Relaxed surfaces of AgZn3 (R-3m)

Miller indices refer to the conventional cell with roughly a = 2.8 Å, c = 26.8 Å. A slab's termination, or an adsorbate's site, needn't be the most stable one. Unless it was free, the lattice is the bulk crystal's, which may come from another functional.

A (10-14) slab (7 Ag and 21 Zn atoms), relaxed in r2SCAN:
28
Lattice="2.8119 0 0 0 9.3688 0 0 0 28.1462" pbc="T T F"
Ag 1.406 6.929 6.979
Zn 0 4.584 7.116
Zn 0 9.353 7.127
Zn 1.406 2.298 7.167
Zn 1.406 5.344 9.449
Ag 0 7.72 9.382
Zn 1.406 0.774 9.487
Zn 0 3.069 9.509
Zn 0 6.151 11.732
Ag 1.406 8.541 11.733
Zn 0 1.577 11.809
Zn 1.406 3.865 11.82
Zn 1.406 6.97 14.018
Ag 0 0 14.073
Zn 1.406 2.399 14.128
Zn 0 4.684 14.073
Zn 1.406 5.504 16.327
Zn 0 7.792 16.337
Ag 1.406 0.827 16.413
Zn 0 3.218 16.415
Zn 0 6.3 18.637
Zn 1.406 4.025 18.698
Zn 1.406 8.595 18.659
Ag 0 1.649 18.765
Zn 0 0.016 21.019
Zn 0 4.785 21.031
Zn 1.406 7.071 20.98
Ag 1.406 2.44 21.167

A (10-11) slab (12 Ag and 36 Zn atoms), relaxed in r2SCAN:
48
Lattice="2.8119 0 0 0 17.6512 0 0 0 28.9494" pbc="T T F"
Zn 1.406 16.078 7.733
Zn 0 13.937 7.76
Ag 1.406 9.459 7.987
Ag 0 0.606 8.129
Zn 0 7.261 8.255
Zn 0 11.487 8.922
Zn 1.406 2.696 8.962
Zn 0 4.765 9.612
Zn 1.406 13.517 9.934
Zn 0 15.742 10.218
Zn 1.406 6.844 10.431
Ag 0 9.184 10.634
Ag 1.406 0.371 10.688
Zn 0 2.609 11.476
Zn 1.406 11.394 11.488
Zn 1.406 4.771 12.106
Zn 0 13.629 12.217
Zn 1.406 15.874 12.589
Zn 0 7.01 12.698
Ag 0 0.491 13.216
Ag 1.406 9.297 13.205
Zn 0 11.572 13.909
Zn 1.406 2.737 13.951
Zn 0 4.947 14.441
Zn 1.406 13.825 14.508
Zn 1.406 7.199 15.04
Zn 0 16.034 14.998
Ag 1.406 0.629 15.734
Ag 0 9.475 15.745
Zn 1.406 11.761 16.251
Zn 0 2.897 16.36
Zn 1.406 5.142 16.732
Zn 0 14 16.843
Zn 0 7.377 17.462
Zn 1.406 16.162 17.473
Ag 0 0.749 18.261
Ag 1.406 9.587 18.316
Zn 0 11.927 18.519
Zn 1.406 3.029 18.731
Zn 0 5.254 19.015
Zn 1.406 14.006 19.337
Zn 1.406 7.284 20.027
Zn 0 16.075 19.987
Zn 1.406 11.51 20.695
Ag 1.406 0.514 20.82
Ag 0 9.312 20.963
Zn 0 2.693 21.216
Zn 1.406 4.834 21.189

A (10-17) slab (14 Ag and 42 Zn atoms), relaxed in r2SCAN:
56
Lattice="2.8119 0 0 0 20.9303 0 0 0 28.7149" pbc="T T F"
Zn 0 10.815 7.328
Zn 1.406 8.634 7.491
Zn 0 19.167 7.815
Ag 0 6.381 7.999
Ag 1.406 16.851 8.005
Zn 0 14.63 8.489
Zn 1.406 4.168 8.602
Zn 1.406 12.424 8.932
Zn 0 2.04 9.185
Zn 1.406 20.719 9.525
Zn 0 10.196 9.865
Ag 1.406 7.789 10.155
Ag 0 18.149 10.268
Zn 0 5.467 10.708
Zn 1.406 15.859 10.711
Zn 0 13.646 11.132
Zn 1.406 3.278 11.313
Zn 0 1.048 11.753
Zn 1.406 11.488 11.778
Ag 1.406 19.653 12.197
Ag 0 9.081 12.311
Zn 1.406 6.768 12.796
Zn 0 17.255 12.818
Zn 1.406 15.031 13.309
Zn 0 4.579 13.364
Zn 0 12.817 13.81
Zn 1.406 2.338 13.882
Ag 0 0 14.357
Ag 1.406 10.465 14.357
Zn 1.406 18.592 14.833
Zn 0 8.113 14.905
Zn 1.406 5.9 15.406
Zn 0 16.351 15.351
Zn 0 3.675 15.897
Zn 1.406 14.163 15.919
Ag 0 11.85 16.404
Ag 1.406 1.278 16.518
Zn 1.406 9.443 16.937
Zn 0 19.882 16.962
Zn 1.406 17.653 17.402
Zn 0 7.285 17.583
Zn 1.406 5.071 18.004
Zn 0 15.464 18.007
Ag 0 2.781 18.447
Ag 1.406 13.141 18.56
Zn 0 10.735 18.85
Zn 1.406 0.211 19.19
Zn 0 18.89 19.53
Zn 1.406 8.506 19.783
Zn 1.406 16.762 20.113
Zn 0 6.3 20.226
Ag 1.406 4.079 20.709
Ag 0 14.549 20.716
Zn 0 1.764 20.9
Zn 1.406 12.296 21.224
Zn 0 10.115 21.387

A (0001) slab (2 Ag and 6 Zn atoms), relaxed in r2SCAN with the first 4 atoms held:
8
Lattice="2.8119 0 0 -1.406 2.4352 0 0 0 29.8378" pbc="T T F"
Ag 1.406 0.812 11.594
Zn 0 0 13.85
Zn 0 1.623 15.988
Zn 1.406 0.812 18.127
Zn 0 0 7.096
Zn 0 1.623 9.321
Ag 0 0 20.387
Zn 0 1.623 22.735
